Relaxed structures: I-42m Cu2CdSnS4(001) on C2/c Ba2ZnO3(001)

2 cells of Cu2CdSnS4(001) on 2 of Ba2ZnO3(001), with [010] along [100]; the film is strained by +4.4% and +1.9% in the plane and −4.7% along its normal. The learned potential PET-MAD placed the film on the substrate, for up to three pairs of terminations. DFT then relaxed up to 6 Å on each side of the interface, with the rest of the substrate held and the rest of the film rigid, and the same atoms of each slab alone.

The interface (24 Ba, 10 Cd, 20 Cu, 36 O, 40 S, 10 Sn and 12 Zn atoms), relaxed in r2SCAN+rVV10:
152
Lattice="5.8028 0 0 0 11.3282 0 0 0 57.6" pbc="T T F"
O 0.705 4.355 7.008
O 3.606 10.02 7.008
Ba 3.178 4.28 7.323
Ba 0.277 9.944 7.323
O 2.915 1.947 8.172
O 0.014 7.611 8.172
Zn 3.253 0.021 8.341
Zn 0.351 5.685 8.341
Ba 0.329 2.322 8.383
Ba 3.23 7.986 8.383
O 4.865 4.572 9.501
O 2.006 5.615 9.467
O 1.963 10.236 9.501
O 4.907 11.279 9.467
Zn 3.605 5.649 10.585
Zn 0.703 11.313 10.585
Ba 3.586 2.306 10.771
Ba 0.684 7.97 10.771
O 0.956 1.919 10.983
O 3.857 7.583 10.983
Ba 0.692 4.479 11.693
Ba 3.593 10.143 11.693
O 3.439 4.546 12.227
O 0.537 10.21 12.227
O 3.748 1.118 13.089
O 0.846 6.782 13.089
Ba 0.7 1.177 13.602
Ba 3.602 6.841 13.602
O 0.402 3.725 14.324
O 3.303 9.389 14.324
Ba 3.605 3.339 14.572
Ba 0.704 9.003 14.572
Zn 0.693 5.641 14.705
Zn 3.594 11.305 14.705
O 2.332 1.077 15.792
O 2.332 5.631 15.792
O 5.234 6.741 15.792
O 5.234 11.295 15.792
Zn 3.972 5.641 16.878
Zn 1.07 11.305 16.878
Ba 1.06 3.339 17.011
Ba 3.961 9.003 17.011
O 4.263 3.725 17.259
O 1.361 9.389 17.259
Ba 3.964 1.177 17.982
Ba 1.063 6.841 17.982
O 0.917 1.118 18.494
O 3.818 6.782 18.494
O 1.226 4.546 19.356
O 4.127 10.21 19.356
Ba 3.988 4.487 19.868
Ba 1.036 10.153 19.914
O 3.688 1.959 20.558
O 0.873 7.561 20.669
Ba 1.098 2.318 20.815
Ba 3.908 8.008 20.806
Zn 3.934 0.032 20.967
Zn 1.093 5.63 21.014
O 2.694 10.26 22.034
O 5.531 0.173 22.071
O 5.588 4.547 22.056
O 2.644 5.351 22.207
Zn 4.341 5.703 23.132
Zn 1.377 0.026 23.2
Ba 4.311 2.344 23.165
O 4.51 7.633 23.317
O 1.828 1.913 23.395
Ba 1.346 7.842 23.37
Ba 4.28 9.979 24.205
Ba 1.39 4.184 24.294
O 0.927 9.955 24.389
O 4.518 4.547 24.738
Cu 4.65 5.981 25.923
Cu 4.084 0.906 26.949
S 5.687 2.292 26.89
S 5.542 7.757 26.853
S 2.602 5.293 27.007
S 2.552 10.761 26.989
Sn 1.173 0.849 28.425
Cd 4.071 3.751 28.356
Sn 1.103 6.496 28.428
Cd 4.095 9.202 28.41
S 2.557 2.25 29.859
S 5.531 5.137 29.923
S 2.492 7.892 29.891
S 5.555 10.803 29.855
Cu 4.048 0.853 30.966
Cu 1.157 3.68 31.032
Cu 4.025 6.539 30.985
Cu 1.127 9.364 31.04
S 5.431 2.319 32.134
S 2.649 5.062 32.134
S 5.431 7.984 32.134
S 2.649 10.727 32.134
Cd 1.139 0.858 33.596
Sn 4.04 3.69 33.597
Cd 1.139 6.522 33.596
Sn 4.04 9.354 33.597
S 2.648 2.32 35.058
S 5.429 5.064 35.057
S 2.648 7.984 35.058
S 5.429 10.729 35.057
Cu 4.038 0.861 36.199
Cu 1.137 3.693 36.169
Cu 4.038 6.525 36.199
Cu 1.137 9.357 36.169
S 5.551 2.231 37.306
S 2.529 5.152 37.307
S 5.551 7.895 37.306
S 2.529 10.816 37.307
Sn 1.139 0.858 38.77
Cd 4.04 3.69 38.768
Sn 1.139 6.522 38.77
Cd 4.04 9.354 38.768
S 2.528 2.232 40.23
S 5.549 5.152 40.23
S 2.528 7.897 40.23
S 5.549 10.816 40.23
Cu 4.038 0.861 41.341
Cu 4.038 6.525 41.341
Cu 1.137 3.693 41.372
Cu 1.137 9.357 41.372
S 5.431 2.319 42.479
S 2.649 5.062 42.479
S 5.431 7.984 42.479
S 2.649 10.727 42.479
Cd 1.139 0.858 43.941
Sn 4.04 3.69 43.942
Cd 1.139 6.522 43.941
Sn 4.04 9.354 43.942
S 2.648 2.32 45.403
S 5.429 5.064 45.402
S 2.648 7.984 45.403
S 5.429 10.729 45.402
Cu 1.138 3.693 46.505
Cu 1.138 9.357 46.505
Cu 4.039 0.861 46.553
Cu 4.039 6.525 46.553
S 5.554 2.231 47.629
S 2.526 5.155 47.63
S 5.554 7.895 47.629
S 2.526 10.819 47.63
Sn 1.136 0.858 49.112
Cd 4.04 3.693 49.131
Sn 1.136 6.522 49.112
Cd 4.04 9.357 49.131
Cu 4.035 0.858 50.631
S 2.453 2.274 50.59
S 5.621 5.108 50.593
Cu 4.035 6.522 50.631
S 2.453 7.938 50.59
S 5.621 10.772 50.593

The strained slab of I-42m Cu2CdSnS4(001) alone (10 Cd, 20 Cu, 40 S and 10 Sn atoms), relaxed in r2SCAN+rVV10:
80
Lattice="5.8028 0 0 0 11.3282 0 0 0 38.4" pbc="T T F"
Cu 4.06 0.869 7.308
Cu 4.06 6.533 7.308
S 5.643 2.289 7.359
S 2.478 5.112 7.358
S 5.643 7.953 7.358
S 2.478 10.776 7.358
Sn 1.157 0.866 8.845
Cd 4.058 3.699 8.843
Sn 1.157 6.53 8.845
Cd 4.058 9.362 8.843
S 2.542 2.235 10.324
S 5.576 5.161 10.324
S 2.542 7.899 10.324
S 5.576 10.825 10.324
Cu 4.059 0.864 11.415
Cu 4.059 6.528 11.415
Cu 1.157 3.696 11.471
Cu 1.157 9.361 11.471
S 5.449 2.326 12.569
S 2.667 5.069 12.569
S 5.449 7.99 12.569
S 2.667 10.733 12.569
Cd 1.157 0.865 14.031
Sn 4.059 3.696 14.032
Cd 1.157 6.529 14.031
Sn 4.059 9.361 14.032
S 2.666 2.326 15.493
S 5.447 5.071 15.492
S 2.666 7.99 15.493
S 5.447 10.735 15.492
Cu 4.056 0.867 16.634
Cu 1.155 3.7 16.604
Cu 4.056 6.531 16.634
Cu 1.155 9.364 16.604
S 5.569 2.237 17.741
S 2.547 5.158 17.742
S 5.569 7.901 17.741
S 2.547 10.822 17.742
Sn 1.157 0.864 19.205
Cd 4.058 3.697 19.203
Sn 1.157 6.529 19.205
Cd 4.058 9.361 19.203
S 2.546 2.239 20.665
S 5.567 5.158 20.665
S 2.546 7.903 20.665
S 5.567 10.822 20.665
Cu 4.056 0.868 21.776
Cu 1.155 3.699 21.807
Cu 4.056 6.532 21.776
Cu 1.155 9.363 21.807
S 5.449 2.326 22.914
S 2.667 5.069 22.914
S 5.449 7.99 22.914
S 2.667 10.733 22.914
Cd 1.157 0.865 24.376
Sn 4.059 3.696 24.377
Cd 1.157 6.529 24.376
Sn 4.059 9.361 24.377
S 2.666 2.326 25.838
S 5.447 5.071 25.837
S 2.666 7.99 25.838
S 5.447 10.735 25.837
Cu 1.156 3.7 26.94
Cu 1.156 9.364 26.94
Cu 4.057 0.867 26.987
Cu 4.057 6.531 26.987
S 5.572 2.238 28.064
S 2.544 5.161 28.064
S 5.572 7.902 28.064
S 2.544 10.825 28.064
Sn 1.154 0.864 29.547
Sn 1.154 6.528 29.547
Cd 4.058 3.699 29.565
Cd 4.058 9.363 29.565
S 2.471 2.28 31.025
S 5.639 5.114 31.028
S 2.471 7.944 31.025
S 5.639 10.779 31.028
Cu 4.053 0.865 31.066
Cu 4.053 6.529 31.066
